Relaxed structures from a DFT study of these cases:
- Al on In's site with added H near the interface of amorphous HfO2 on amorphous In2O3
- Al on In's site near the interface of amorphous HfO2 on amorphous In2O3

They can include metastable forms and reference structures, such as a clean host or a free molecule. Learned potentials proposed many of the starting structures, and made any amorphous part.

A periodic cell (AlHf40In51O158, charge +1, net moment 1 μB), relaxed in HSE06:
250
Lattice="11 0 0 0 11 0 0 0 26.2338" pbc="T T T"
O 10.887 9.513 0.053
Hf 5.424 5.598 0.266
O 9.506 7.216 0.331
Hf 7.703 8.175 0.254
O 5.812 9.51 0.269
O 10.968 4.551 0.399
In 9.844 0.256 0.62
O 1.07 0.864 0.567
O 3.754 6.559 0.596
O 7.753 0.849 0.725
In 1.705 5.732 0.742
O 2.701 3.707 0.993
O 2.775 9.726 1.142
In 5.743 0.394 1.378
In 0.761 2.901 1.379
In 4.305 8.371 1.489
O 3.789 1.32 1.598
O 6.401 7.287 1.68
O 8.614 9.341 1.746
O 9.91 1.983 1.889
In 7.96 2.887 1.995
O 5.533 4.697 2.04
In 10.65 8.392 1.962
O 1.417 7.319 2.174
In 2.126 0.192 2.471
O 6.123 2.092 2.598
In 4.204 3.133 2.66
O 0.984 4.815 2.879
O 8.289 4.763 2.927
O 0.184 10.24 3.102
O 5.626 10.255 3.219
O 1.347 1.996 3.277
In 6.573 5.928 3.375
In 7.41 9.184 3.391
O 4.158 7.644 3.475
In 10.133 5.389 3.614
In 2.33 6.53 3.843
O 9.975 7.489 3.803
In 10.29 1.473 3.912
O 8.259 2.049 4.077
O 3.475 4.539 4.151
In 6.338 1.001 4.52
O 7.122 7.548 4.544
O 2.63 10.605 4.531
O 4.355 2.019 4.619
In 1.567 3.652 4.623
O 10.43 3.477 4.786
In 4.161 9.098 4.976
O 7.839 10.468 4.957
In 0.747 9.641 5.059
O 6.39 4.973 5.323
O 2.197 8.108 5.386
In 8.297 3.577 5.526
O 1.27 5.626 5.559
O 10.668 0.525 5.702
O 9.162 5.513 5.656
In 8.913 7.547 5.714
In 4.757 3.725 5.778
In 3.186 0.92 6.128
O 6.686 2.388 6.197
O 5.019 10.687 6.217
O 1.819 2.595 6.405
O 10.291 8.954 6.476
In 8.948 10.623 6.666
O 4.607 7.936 6.788
In 6.029 6.332 6.944
In 10.735 4.975 6.951
In 2.6 6.75 7.034
O 4.167 5.236 7.176
O 7.455 7.897 7.253
O 4.203 2.389 7.444
In 0.324 1.644 7.514
O 9.616 3.174 7.462
O 1.862 10.951 7.612
In 5.995 1.38 7.846
In 5.679 9.371 8.008
O 1.52 5.046 8.134
O 7.387 10.79 8.076
O 9.976 6.446 8.256
O 10.121 0.177 8.38
In 2.939 3.648 8.516
O 7.192 5.3 8.55
O 1.611 7.713 8.561
In 0.389 9.36 8.557
O 4.694 0.07 9.053
In 8.209 7.262 9.118
O 1.484 2.216 9.343
In 8.714 3.569 9.38
O 6.607 2.495 9.53
In 2.652 0.416 9.603
In 0.574 6.122 9.646
O 5.989 8.09 9.599
O 9.604 8.923 9.683
In 8.749 10.896 10.021
O 4.042 4.234 10.134
O 10.431 4.418 10.099
In 6.018 4.565 10.091
O 1.41 9.991 10.391
O 9.351 1.875 10.642
In 5.5 1.128 10.832
O 6.804 10.471 10.822
In 0.387 2.893 11.13
O 8.137 7.215 11.161
O 3.606 7.422 11.249
Al 5.38 7.741 11.22
O 3.551 1.268 11.331
O 7.742 4.232 11.313
O 0.537 7.129 11.435
O 1.692 4.665 11.612
O 5.729 6.018 11.601
In 9.783 8.273 11.803
In 2.017 8.62 11.803
In 3.645 5.365 11.945
O 9.019 10.233 12.096
O 6.788 1.105 12.428
In 8.336 2.589 12.452
In 7.691 5.906 12.667
O 0.978 1.639 12.783
O 5.754 8.583 12.783
O 10.217 3.697 12.92
In 0.244 5.505 12.947
In 2.993 2.289 13.096
O 4.505 3.673 13.063
In 7.128 10.118 13.169
O 0.273 9.018 13.282
O 9.549 6.792 13.425
O 3.143 9.13 13.466
In 10.268 10.786 13.65
O 9.287 1.55 14.038
O 3.923 6.088 14.052
O 7.197 3.269 14.174
O 1.628 3.917 14.255
O 6.721 5.837 14.465
O 3.671 0.995 14.582
Hf 0.142 2.63 14.585
Hf 4.475 8.056 14.579
O 8.86 9.324 14.643
Hf 5.461 4.18 14.781
O 0.8 6.371 14.791
In 2.245 10.43 14.761
O 6.92 0.238 15.084
O 0.53 0.536 15.181
Hf 10.467 7.915 15.161
O 6.251 8.346 15.416
Hf 2.487 5.46 15.505
Hf 7.976 2.103 15.662
O 9.667 3.536 15.699
O 1.196 8.86 15.725
O 3.643 3.805 15.898
O 3.873 9.719 16.035
Hf 4.939 0.582 16.183
O 9.15 6.419 16.204
O 3.403 7.188 16.238
O 5.927 2.526 16.263
Hf 7.118 6.779 16.345
Hf 8.086 9.957 16.488
O 9.196 0.689 16.6
O 0.945 2.466 16.594
O 5.734 5.284 16.644
O 9.914 8.981 16.945
Hf 9.364 4.688 17.301
Hf 2.364 8.546 17.33
Hf 0.151 0.815 17.423
O 1.87 5.045 17.383
O 8.036 3.16 17.517
O 6.31 10.754 17.463
O 3.637 1.092 17.599
Hf 2.624 3.094 17.64
O 7.427 8.334 17.62
Hf 6.262 3.959 18.009
O 1.412 10.335 17.975
O 0.817 7.439 18.11
O 7.636 5.588 18.238
O 4.445 3.362 18.56
O 10.661 4.452 18.741
O 8.561 10.198 18.827
O 1.524 1.659 18.946
O 10.092 1.55 19.024
Hf 10.182 8.589 18.957
Hf 6.589 9.645 19.103
O 3.231 9.017 19.177
Hf 1.288 5.798 19.335
Hf 2.945 0.12 19.402
O 5.836 7.854 19.525
O 2.17 3.864 19.622
O 3.209 6.239 19.635
O 9.04 7.253 19.855
O 4.992 10.725 19.896
Hf 0.261 2.926 20.12
O 6.144 4.466 20.08
Hf 7.15 6.399 20.232
Hf 8.973 0.541 20.418
O 10.57 9.965 20.358
Hf 4.124 3.643 20.526
O 7.243 1.777 20.598
O 0.468 7.497 20.586
Hf 4.041 7.658 20.584
O 3.682 1.674 20.797
O 7.216 10.224 21.044
O 0.323 4.928 21.138
O 2 10.697 21.238
O 9.629 2.445 21.322
O 8.46 5.13 21.279
Hf 5.662 0.752 21.526
O 5.479 6.609 21.593
Hf 7.472 3.474 21.825
Hf 9.909 6.544 21.846
Hf 0.886 9.095 21.825
O 1.128 2.464 21.974
O 3.229 4.687 21.97
O 7.828 7.557 22.01
O 5.407 2.836 22.126
O 2.774 8.027 22.113
O 9.309 0.114 22.38
O 10.018 8.514 22.677
O 4.294 10.923 22.738
Hf 2.527 1.07 22.811
Hf 8.045 9.546 22.894
Hf 1.34 4.453 22.981
O 6.497 4.755 23.217
O 0.646 6.456 23.167
Hf 10.268 1.755 23.258
Hf 6.537 6.772 23.428
O 6.803 0.282 23.518
O 8.246 2.735 23.484
Hf 4.457 4.392 23.614
O 6.166 8.806 23.642
O 0.854 0.548 23.769
O 3.045 2.806 23.818
O 9.214 6.261 23.927
O 1.148 8.99 23.907
O 10.786 3.631 23.967
O 4.631 6.4 24.142
Hf 2.62 7.283 24.098
O 2.53 5.215 24.433
Hf 5.041 10.292 24.551
Hf 10.451 7.86 24.74
O 8.568 9.005 24.822
O 3.164 0.445 24.875
O 3.511 8.927 24.946
O 9.41 1.097 25.002
Hf 7.476 1.731 25.082
In 9.428 4.669 25.274
O 4.966 3.91 25.527
O 6.905 6.564 25.486
O 5.512 1.141 25.571
O 1.223 7.259 25.63
Hf 1.794 10.134 25.576
In 3.57 2.264 25.879
O 7.92 3.515 26.143

A periodic cell (AlHf40In51O158, charge +1, net moment 1 μB), relaxed in HSE06:
250
Lattice="11 0 0 0 11 0 0 0 26.2338" pbc="T T T"
O 10.862 9.508 0.023
O 9.516 7.186 0.317
Hf 7.71 8.115 0.265
O 5.766 9.449 0.316
O 10.976 4.546 0.405
Hf 5.575 5.504 0.363
O 3.866 6.434 0.543
O 1.035 0.874 0.56
In 1.777 5.676 0.595
In 9.819 0.239 0.651
O 7.733 0.841 0.742
O 2.711 3.671 0.99
O 2.713 9.749 1.087
In 4.157 8.316 1.331
In 5.739 0.339 1.422
In 0.755 2.898 1.382
O 3.802 1.299 1.625
O 6.54 7.097 1.639
O 8.628 9.34 1.723
O 9.892 1.979 1.922
In 10.724 8.349 1.906
In 7.941 2.88 2.04
O 1.518 7.278 2.047
O 5.622 4.599 2.131
In 2.107 0.196 2.447
O 6.147 2.014 2.652
In 4.241 3.084 2.706
O 1.027 4.811 2.883
O 8.329 4.747 2.952
O 0.218 10.197 3.053
O 1.355 1.999 3.272
O 4.192 7.642 3.331
O 5.671 10.255 3.314
In 6.626 5.917 3.439
In 7.491 9.241 3.407
In 10.173 5.378 3.6
In 2.375 6.512 3.759
O 10.086 7.487 3.776
In 10.302 1.536 3.95
O 8.274 2.094 4.152
O 3.543 4.536 4.155
O 7.216 7.58 4.5
O 2.677 10.639 4.513
In 6.38 1.011 4.615
In 1.635 3.658 4.607
O 4.415 2.042 4.684
O 10.495 3.505 4.83
In 4.216 9.117 4.825
In 0.787 9.641 5.003
O 7.889 10.483 5.026
O 2.234 8.116 5.265
O 6.446 5.016 5.42
O 1.363 5.642 5.538
In 8.31 3.617 5.599
O 9.218 5.54 5.636
O 10.718 0.532 5.689
In 8.984 7.568 5.682
In 4.821 3.746 5.837
In 3.26 0.921 6.147
O 5.08 10.686 6.218
O 6.73 2.376 6.301
O 1.91 2.607 6.381
O 10.364 8.979 6.461
O 4.635 7.933 6.588
In 9.002 10.624 6.714
In 10.82 5.002 6.892
In 2.668 6.786 6.944
In 6.033 6.399 7.111
O 4.199 5.242 7.22
O 7.548 8.004 7.204
In 0.382 1.716 7.462
O 4.247 2.379 7.534
O 9.708 3.227 7.458
O 1.932 10.988 7.621
In 5.714 9.4 7.845
In 6.071 1.497 8.067
O 1.562 5.059 8.121
O 10.07 6.493 8.186
O 10.217 0.238 8.344
O 7.46 10.833 8.278
O 1.702 7.748 8.489
In 0.481 9.388 8.502
In 3.013 3.714 8.553
O 7.287 5.375 8.587
In 8.319 7.288 9.038
O 4.764 0.039 9.114
O 5.785 7.805 9.165
O 1.503 2.291 9.339
In 8.77 3.682 9.347
O 6.888 2.703 9.485
In 2.638 0.499 9.589
In 0.65 6.185 9.592
O 9.675 8.982 9.605
In 8.889 0.014 9.97
O 4.101 4.321 10.164
O 10.435 4.549 10.154
In 6.089 4.592 10.152
O 1.428 10.026 10.375
O 9.436 1.943 10.656
Al 5.288 7.817 10.867
In 5.284 0.351 11.139
In 0.378 2.957 11.119
O 8.092 7.352 11.071
O 3.55 7.45 11.157
O 3.477 1.202 11.403
O 7.76 4.383 11.425
O 0.556 7.162 11.397
O 5.805 9.402 11.483
O 5.712 6.199 11.566
O 1.723 4.662 11.661
In 9.801 8.305 11.712
In 2.035 8.667 11.814
In 3.665 5.441 11.963
O 9.001 10.254 11.954
O 6.933 0.934 12.106
In 8.227 2.625 12.399
O 0.901 1.592 12.743
In 7.594 6.121 12.673
O 10.222 3.703 12.918
In 0.173 5.535 12.87
In 2.956 2.348 13.123
O 4.465 3.742 13.085
O 0.269 9.111 13.206
In 7.242 10.152 13.238
In 10.429 10.983 13.329
O 9.521 6.891 13.363
O 6.067 8.437 13.549
O 3.194 9.114 13.489
O 9.218 1.543 13.965
O 7.075 3.218 14.132
O 3.916 6.108 14.134
O 1.634 3.829 14.266
O 3.656 0.997 14.568
Hf 0.08 2.637 14.587
O 6.793 5.828 14.553
O 8.798 9.331 14.623
O 0.765 6.376 14.699
Hf 5.423 4.23 14.804
Hf 4.379 8.066 14.804
In 2.22 10.434 14.768
O 6.876 0.282 15.09
O 0.487 0.538 15.128
Hf 10.437 7.983 15.098
Hf 2.41 5.447 15.504
Hf 7.925 2.136 15.625
O 9.611 3.569 15.647
O 1.203 8.813 15.661
O 6.126 8.302 15.794
O 3.609 3.83 15.926
O 3.798 9.732 16.081
Hf 4.901 0.6 16.192
O 9.222 6.467 16.235
O 5.892 2.533 16.296
Hf 7.158 6.747 16.431
O 3.29 7.147 16.353
Hf 8.09 10.015 16.472
O 9.14 0.758 16.576
O 0.863 2.455 16.608
O 5.711 5.292 16.686
O 10.001 9.221 16.869
Hf 9.375 4.682 17.289
Hf 0.088 0.783 17.402
O 1.734 5.026 17.356
Hf 2.219 8.526 17.384
O 6.245 10.666 17.433
O 8.02 3.179 17.488
O 3.627 1.13 17.609
Hf 2.562 3.105 17.652
O 7.762 8.323 17.714
O 1.454 10.388 17.895
Hf 6.233 3.942 18.016
O 0.648 7.453 18.115
O 7.642 5.574 18.236
O 4.392 3.393 18.566
O 10.601 4.423 18.778
Hf 9.918 8.577 18.831
O 8.484 10.315 18.799
O 1.494 1.661 18.945
O 10.072 1.53 19.036
Hf 6.561 9.64 19.103
O 3.16 9.037 19.174
Hf 2.908 0.132 19.385
Hf 1.195 5.8 19.359
O 5.818 7.82 19.386
O 2.126 3.876 19.629
O 3.115 6.278 19.567
O 8.999 7.191 19.908
O 4.965 10.699 19.899
Hf 0.23 2.904 20.135
O 6.117 4.44 20.084
Hf 7.115 6.374 20.237
O 10.485 9.875 20.255
Hf 8.944 0.547 20.43
Hf 4.089 3.626 20.535
Hf 4.001 7.666 20.508
O 7.21 1.763 20.611
O 0.446 7.405 20.615
O 3.656 1.661 20.795
O 7.192 10.201 21.045
O 0.274 4.878 21.169
O 1.916 10.717 21.214
O 9.598 2.421 21.344
O 8.418 5.098 21.287
Hf 5.635 0.733 21.537
O 5.449 6.644 21.505
Hf 0.825 9.064 21.737
Hf 7.428 3.461 21.846
Hf 9.884 6.5 21.848
O 1.098 2.44 21.988
O 3.196 4.685 21.974
O 7.783 7.536 22.03
O 2.748 8.054 22.035
O 5.37 2.813 22.142
O 9.32 0.075 22.381
O 9.99 8.479 22.648
O 4.257 10.903 22.738
Hf 2.492 1.054 22.81
Hf 8.031 9.52 22.897
Hf 1.321 4.422 23.001
O 6.431 4.774 23.185
O 0.673 6.438 23.152
Hf 10.236 1.739 23.282
Hf 6.424 6.799 23.392
O 6.777 0.293 23.518
O 8.215 2.746 23.515
Hf 4.416 4.389 23.635
O 6.13 8.828 23.634
O 0.837 0.563 23.826
O 3.005 2.803 23.818
O 1.117 9.004 23.835
O 9.27 6.225 23.935
O 10.77 3.603 23.992
O 4.516 6.433 23.963
Hf 2.576 7.29 24.009
O 2.488 5.202 24.487
Hf 5.008 10.29 24.555
Hf 10.444 7.846 24.709
O 8.55 8.967 24.808
O 3.155 0.448 24.871
O 3.473 8.915 24.933
O 9.371 1.086 25.022
Hf 7.445 1.728 25.107
In 9.42 4.655 25.297
O 6.862 6.563 25.412
O 4.989 3.891 25.525
Hf 1.735 10.15 25.514
O 5.498 1.101 25.607
O 1.229 7.289 25.596
In 3.574 2.248 25.891
O 7.871 3.543 26.18

A periodic cell (AlHf40In51O158), relaxed in HSE06:
250
Lattice="11 0 0 0 11 0 0 0 26.2338" pbc="T T T"
O 10.914 9.529 0.059
Hf 7.724 8.221 0.223
O 5.893 9.537 0.203
Hf 5.477 5.636 0.322
O 9.533 7.208 0.284
O 0.041 4.586 0.386
In 9.876 0.285 0.608
O 1.093 0.862 0.596
O 7.777 0.906 0.724
In 1.784 5.767 0.697
O 3.836 6.625 0.652
O 2.736 3.736 1.015
O 2.847 9.698 1.171
In 5.768 0.419 1.347
In 0.788 2.942 1.438
O 3.804 1.333 1.59
In 4.444 8.431 1.624
O 6.47 7.311 1.705
O 8.68 9.356 1.698
O 9.936 2.002 1.904
In 7.972 2.897 2.024
In 10.685 8.364 1.974
O 5.57 4.713 2.086
O 1.441 7.255 2.21
In 2.155 0.172 2.487
O 6.131 2.077 2.623
In 4.211 3.156 2.665
O 0.975 4.725 2.897
O 8.275 4.755 3.001
O 5.62 10.129 3.037
O 0.243 10.163 3.122
O 1.365 1.952 3.315
In 7.451 9.158 3.323
In 6.55 5.947 3.466
O 4.242 7.595 3.565
In 10.156 5.329 3.656
O 9.975 7.42 3.781
In 10.294 1.461 3.929
In 2.387 6.502 3.878
O 8.271 2.051 4.083
O 3.48 4.593 4.169
In 6.324 0.978 4.507
O 2.68 10.52 4.5
O 4.281 2.108 4.567
O 7.16 7.587 4.55
In 1.603 3.62 4.651
O 10.459 3.431 4.835
O 7.908 10.484 4.814
In 4.251 9.041 5.096
In 0.832 9.593 5.095
O 6.395 5.025 5.424
In 8.268 3.552 5.546
O 2.276 8.043 5.463
O 1.258 5.582 5.586
O 10.694 0.446 5.677
O 9.199 5.434 5.72
In 8.929 7.458 5.694
In 4.788 3.732 5.801
In 3.186 0.911 6.034
O 5.088 10.838 5.957
O 6.636 2.397 6.174
O 1.785 2.548 6.444
O 10.344 8.842 6.458
In 8.991 10.524 6.559
O 4.755 8.006 6.892
In 10.753 4.787 6.99
In 2.564 6.636 7.074
O 4.153 5.202 7.23
In 5.997 6.277 7.202
O 7.609 7.699 7.328
O 4.203 2.315 7.404
O 9.608 2.963 7.438
In 0.314 1.467 7.528
O 1.881 10.863 7.473
In 5.94 1.206 7.732
O 7.415 10.724 7.84
O 1.523 4.902 8.154
O 10.151 6.365 8.27
In 5.972 9.151 8.291
O 10.135 10.922 8.383
In 2.872 3.44 8.5
O 7.268 4.925 8.623
In 0.268 9.044 8.586
O 1.699 7.568 8.684
O 4.643 10.795 8.845
In 8.349 6.853 9.129
In 8.613 3.235 9.337
O 1.436 2.028 9.36
O 6.013 7.34 9.372
In 2.611 0.182 9.462
O 6.584 2.125 9.553
In 0.647 5.912 9.756
O 9.524 8.654 9.767
O 10.299 4.234 9.967
In 8.703 10.644 9.972
O 3.969 3.921 10.145
In 5.963 4.231 10.156
O 6.819 9.809 10.225
O 1.315 9.851 10.342
In 5.581 0.401 10.703
O 9.283 1.606 10.689
In 0.288 2.862 11.11
Al 6.196 7.33 11.14
O 3.625 0.789 11.2
O 7.686 3.883 11.337
O 7.958 6.866 11.262
O 1.564 4.678 11.412
O 0.347 7.103 11.43
O 5.531 5.755 11.534
In 3.572 5.118 11.912
In 9.565 8.149 11.886
In 1.792 8.653 11.933
O 8.788 10.092 12.189
O 3.125 7.131 12.277
In 7.976 2.099 12.364
O 5.715 8.444 12.425
O 6.477 0.685 12.512
O 1.083 1.845 12.755
In 3.204 1.899 12.852
O 10.1 3.94 12.936
In 8.213 5.216 12.913
O 4.446 3.484 13.02
In 0.398 5.608 13.011
O 0.126 9.017 13.319
O 3.111 9.391 13.446
O 9.558 6.78 13.509
In 6.963 9.852 13.475
In 10.116 10.758 13.727
Hf 4.306 7.814 13.925
O 9.289 1.618 13.951
O 7.184 3.233 14.055
O 4.103 5.768 14.168
O 1.515 4.171 14.262
O 6.852 5.737 14.381
Hf 0.146 2.753 14.528
O 3.749 1.033 14.636
Hf 5.385 4.187 14.725
O 8.771 9.339 14.779
O 0.82 6.521 14.89
O 6.037 8.337 14.938
In 2.281 10.537 14.905
O 0.512 0.637 15.105
O 6.958 0.319 15.218
Hf 10.451 7.961 15.238
Hf 2.511 5.528 15.542
Hf 7.981 2.228 15.653
O 9.642 3.652 15.67
O 1.125 9.02 15.772
O 3.603 3.811 15.92
O 3.325 7.407 15.911
Hf 6.994 6.936 16.095
O 9.065 6.547 16.195
Hf 4.952 0.694 16.296
O 5.945 2.674 16.252
O 3.75 10.022 16.422
O 0.967 2.573 16.539
O 9.264 0.864 16.594
O 5.7 5.435 16.568
Hf 8.152 10.145 16.633
O 9.89 9.044 17.024
Hf 9.323 4.831 17.289
Hf 2.419 8.645 17.271
Hf 0.182 0.943 17.423
O 1.95 5.183 17.431
O 7.145 8.524 17.369
O 8.021 3.293 17.5
O 6.369 0.022 17.603
O 3.686 1.316 17.721
Hf 2.628 3.187 17.665
Hf 6.245 4.131 17.966
O 1.379 10.418 18.019
O 0.836 7.516 18.12
O 7.607 5.71 18.231
O 4.424 3.623 18.559
O 10.66 4.559 18.709
O 8.546 10.226 18.834
O 1.499 1.761 18.937
O 10.082 1.625 19.025
Hf 10.271 8.675 19.001
Hf 6.543 9.729 19.113
O 3.207 9.061 19.181
Hf 1.302 5.895 19.348
Hf 2.931 0.189 19.388
O 5.855 7.915 19.502
O 2.151 3.947 19.656
O 3.228 6.297 19.688
O 9.051 7.355 19.822
O 4.956 10.742 19.945
Hf 0.242 3.03 20.117
O 6.179 4.534 20.09
Hf 7.171 6.468 20.214
Hf 8.964 0.616 20.421
O 10.572 10.072 20.403
Hf 4.125 3.752 20.534
O 7.236 1.844 20.611
O 0.487 7.599 20.61
Hf 4.056 7.751 20.582
O 3.706 1.77 20.766
O 7.213 10.292 21.036
O 0.31 5.023 21.149
O 2.021 10.79 21.226
O 9.617 2.53 21.317
O 8.476 5.212 21.279
Hf 5.652 0.834 21.534
O 5.503 6.688 21.578
Hf 7.472 3.554 21.815
Hf 9.916 6.629 21.857
Hf 0.906 9.202 21.854
O 1.128 2.564 21.968
O 3.231 4.762 22.008
O 7.855 7.631 22.008
O 5.404 2.915 22.141
O 2.791 8.118 22.11
O 9.281 0.206 22.38
O 10.041 8.599 22.689
O 4.291 0.017 22.751
Hf 2.515 1.147 22.815
Hf 8.054 9.617 22.891
Hf 1.339 4.526 22.999
O 6.502 4.823 23.219
O 0.668 6.534 23.188
Hf 10.259 1.842 23.251
Hf 6.538 6.837 23.409
O 6.807 0.344 23.521
O 8.231 2.796 23.48
Hf 4.469 4.446 23.64
O 6.176 8.871 23.61
O 0.827 0.609 23.691
O 3.045 2.864 23.843
O 9.239 6.326 23.914
O 1.181 9.062 23.916
O 10.775 3.713 23.969
O 4.625 6.464 24.099
Hf 2.649 7.345 24.08
O 2.526 5.275 24.479
Hf 5.058 10.343 24.543
Hf 10.487 7.923 24.738
O 8.596 9.063 24.814
O 3.139 0.478 24.89
O 3.553 8.97 24.925
O 9.424 1.165 25.004
Hf 7.494 1.802 25.087
In 9.455 4.779 25.327
O 6.906 6.615 25.473
O 5.519 1.199 25.565
O 4.98 3.973 25.551
Hf 1.853 10.11 25.645
O 1.287 7.362 25.65
In 3.578 2.293 25.889
O 7.946 3.583 26.168

A periodic cell (AlHf40In51O158), relaxed in HSE06:
250
Lattice="11 0 0 0 11 0 0 0 26.2338" pbc="T T T"
O 10.906 9.533 0.052
Hf 7.723 8.213 0.238
O 5.85 9.549 0.244
Hf 5.471 5.633 0.286
O 9.523 7.226 0.315
O 10.999 4.573 0.37
In 9.848 0.278 0.629
O 1.075 0.872 0.59
O 3.807 6.602 0.597
O 7.75 0.912 0.731
In 1.751 5.738 0.701
O 2.709 3.731 1.008
O 2.814 9.717 1.164
In 5.743 0.436 1.369
In 0.753 2.935 1.428
In 4.386 8.408 1.522
O 3.784 1.342 1.594
O 6.442 7.308 1.657
O 8.685 9.401 1.685
O 9.915 1.998 1.917
In 7.957 2.917 2.008
In 10.711 8.379 1.956
O 5.543 4.754 2.072
O 1.462 7.254 2.196
In 2.141 0.193 2.489
O 6.105 2.132 2.6
In 4.197 3.187 2.65
O 0.933 4.719 2.86
O 8.207 4.741 3.149
O 0.268 10.154 3.112
O 5.679 10.243 3.145
O 1.335 1.966 3.317
In 7.522 9.272 3.353
In 6.425 6.073 3.452
O 4.292 7.623 3.501
In 10.159 5.386 3.659
O 9.981 7.462 3.76
In 2.411 6.54 3.866
In 10.272 1.505 3.97
O 8.248 2.054 4.039
O 3.452 4.646 4.141
In 6.324 1.03 4.502
O 7.187 7.669 4.517
O 2.714 10.554 4.506
O 4.26 2.174 4.562
In 1.586 3.642 4.629
O 10.422 3.482 4.846
O 7.966 10.543 4.882
In 4.311 9.118 5.021
In 0.853 9.614 5.084
In 8.134 3.741 5.291
O 6.318 5.155 5.395
O 2.308 8.06 5.424
O 1.214 5.608 5.542
O 10.753 0.471 5.686
O 9.178 5.502 5.726
In 8.934 7.524 5.686
In 4.754 3.81 5.789
O 5.127 10.935 5.986
In 3.211 0.956 6.052
O 6.635 2.527 6.113
O 1.808 2.569 6.416
O 10.379 8.871 6.456
In 9.053 10.575 6.613
O 4.824 8.135 6.793
In 10.724 4.754 6.957
In 2.491 6.642 7.038
O 4.128 5.287 7.205
In 5.959 6.385 7.23
O 7.62 7.8 7.34
O 4.23 2.402 7.408
O 9.727 2.941 7.52
O 1.934 10.889 7.528
In 0.374 1.506 7.565
In 6.001 1.324 7.695
O 7.472 10.83 7.904
O 1.522 4.902 8.122
O 10.203 6.345 8.242
In 5.969 9.255 8.237
O 10.201 10.956 8.413
In 2.916 3.506 8.53
O 7.302 5.057 8.586
In 0.381 9.133 8.598
O 1.722 7.583 8.679
O 4.726 10.925 8.846
In 8.436 6.923 9.055
In 8.685 3.271 9.337
O 5.795 7.43 9.301
O 1.531 2.062 9.396
In 2.703 0.223 9.513
O 6.643 2.261 9.501
In 0.682 5.905 9.75
O 9.626 8.694 9.734
O 10.341 4.269 10.045
In 8.732 10.659 9.989
O 4.039 4.104 10.123
In 6.026 4.363 10.102
O 6.815 9.768 10.242
O 1.42 9.866 10.384
In 5.71 0.522 10.683
O 9.321 1.636 10.679
Al 6.146 7.588 11.026
In 0.353 2.829 11.136
O 7.916 7.102 11.104
O 3.75 0.848 11.217
O 7.722 4.011 11.315
O 1.615 4.668 11.455
O 0.409 7.067 11.453
O 5.715 5.888 11.591
In 9.639 8.155 11.839
In 3.628 5.175 11.928
In 1.858 8.595 11.938
O 3.371 7.226 12.1
O 8.869 10.092 12.148
O 6.687 0.817 12.435
In 8.179 2.313 12.42
O 5.797 8.537 12.497
In 7.736 5.582 12.69
O 1.151 1.711 12.78
In 3.243 1.899 12.88
O 10.188 3.638 12.873
O 4.474 3.501 13.014
In 0.232 5.47 12.985
O 0.135 8.951 13.328
O 9.435 6.676 13.368
In 7.027 9.976 13.436
O 3.112 9.318 13.508
In 10.17 10.73 13.695
Hf 4.374 7.793 13.945
O 9.278 1.535 14.038
O 7.16 3.257 14.12
O 4.002 5.754 14.132
O 1.463 4.126 14.273
O 6.677 5.79 14.412
Hf 0.157 2.66 14.535
O 3.78 0.989 14.645
Hf 5.343 4.163 14.766
O 0.739 6.478 14.822
O 8.776 9.338 14.753
In 2.289 10.501 14.929
O 6.009 8.331 15.037
O 0.514 0.568 15.144
O 6.93 0.294 15.216
Hf 10.431 7.953 15.231
Hf 2.437 5.507 15.52
Hf 7.967 2.211 15.663
O 9.662 3.61 15.673
O 1.11 8.966 15.785
O 3.561 3.798 15.915
O 3.294 7.359 15.934
O 9.026 6.524 16.155
Hf 6.954 6.92 16.164
Hf 4.942 0.665 16.322
O 5.916 2.638 16.293
O 3.718 9.998 16.469
O 9.237 0.829 16.636
O 0.965 2.515 16.565
O 5.661 5.398 16.609
Hf 8.138 10.117 16.624
O 9.867 9.005 17.02
Hf 9.324 4.81 17.259
Hf 2.404 8.599 17.287
Hf 0.159 0.905 17.45
O 1.895 5.149 17.42
O 7.157 8.502 17.423
O 8.02 3.285 17.495
O 6.372 10.993 17.609
O 3.661 1.292 17.734
Hf 2.605 3.163 17.67
Hf 6.238 4.099 17.986
O 0.807 7.483 18.123
O 1.335 10.368 18.053
O 7.593 5.701 18.226
O 4.408 3.596 18.564
O 10.631 4.534 18.713
O 8.547 10.204 18.849
O 10.06 1.61 19.044
O 1.48 1.725 18.964
Hf 10.261 8.664 19.005
Hf 6.543 9.709 19.126
O 3.184 9.032 19.205
Hf 1.276 5.866 19.344
Hf 2.909 0.159 19.393
O 5.836 7.9 19.522
O 2.131 3.923 19.656
O 3.207 6.27 19.676
O 9.045 7.337 19.831
O 4.944 10.733 19.938
Hf 0.221 3.009 20.124
O 6.171 4.514 20.096
Hf 7.163 6.451 20.211
Hf 8.953 0.595 20.435
O 10.559 10.052 20.422
Hf 4.109 3.732 20.533
O 7.225 1.83 20.618
O 0.477 7.581 20.613
Hf 4.035 7.714 20.589
O 3.691 1.75 20.777
O 0.294 5.005 21.15
O 7.197 10.283 21.05
O 2.011 10.767 21.244
O 9.6 2.516 21.336
O 8.46 5.201 21.29
Hf 5.633 0.823 21.526
O 5.492 6.656 21.584
Hf 7.465 3.539 21.825
Hf 9.906 6.617 21.857
Hf 0.898 9.175 21.859
O 1.112 2.539 21.973
O 3.219 4.752 22.001
O 7.841 7.627 22.01
O 5.393 2.904 22.142
O 2.786 8.09 22.129
O 9.272 0.191 22.398
O 10.031 8.584 22.698
O 4.286 0.001 22.755
Hf 2.508 1.135 22.816
Hf 8.042 9.604 22.903
Hf 1.332 4.515 22.993
O 6.496 4.807 23.231
O 0.657 6.52 23.185
Hf 10.253 1.821 23.265
Hf 6.532 6.825 23.406
O 6.802 0.335 23.541
O 8.229 2.8 23.501
Hf 4.46 4.434 23.631
O 6.165 8.86 23.631
O 0.828 0.596 23.727
O 3.034 2.857 23.835
O 9.228 6.316 23.919
O 1.172 9.045 23.925
O 10.772 3.695 23.964
O 4.624 6.448 24.116
Hf 2.639 7.332 24.103
O 2.519 5.261 24.471
Hf 5.046 10.342 24.551
Hf 10.475 7.91 24.743
O 8.584 9.055 24.823
O 3.14 0.482 24.885
O 3.537 8.967 24.948
O 9.411 1.16 25.021
Hf 7.474 1.787 25.091
In 9.432 4.74 25.289
O 4.969 3.954 25.543
O 6.916 6.613 25.462
O 5.503 1.194 25.572
Hf 1.824 10.14 25.624
O 1.255 7.325 25.653
In 3.562 2.295 25.887
O 7.918 3.591 26.177
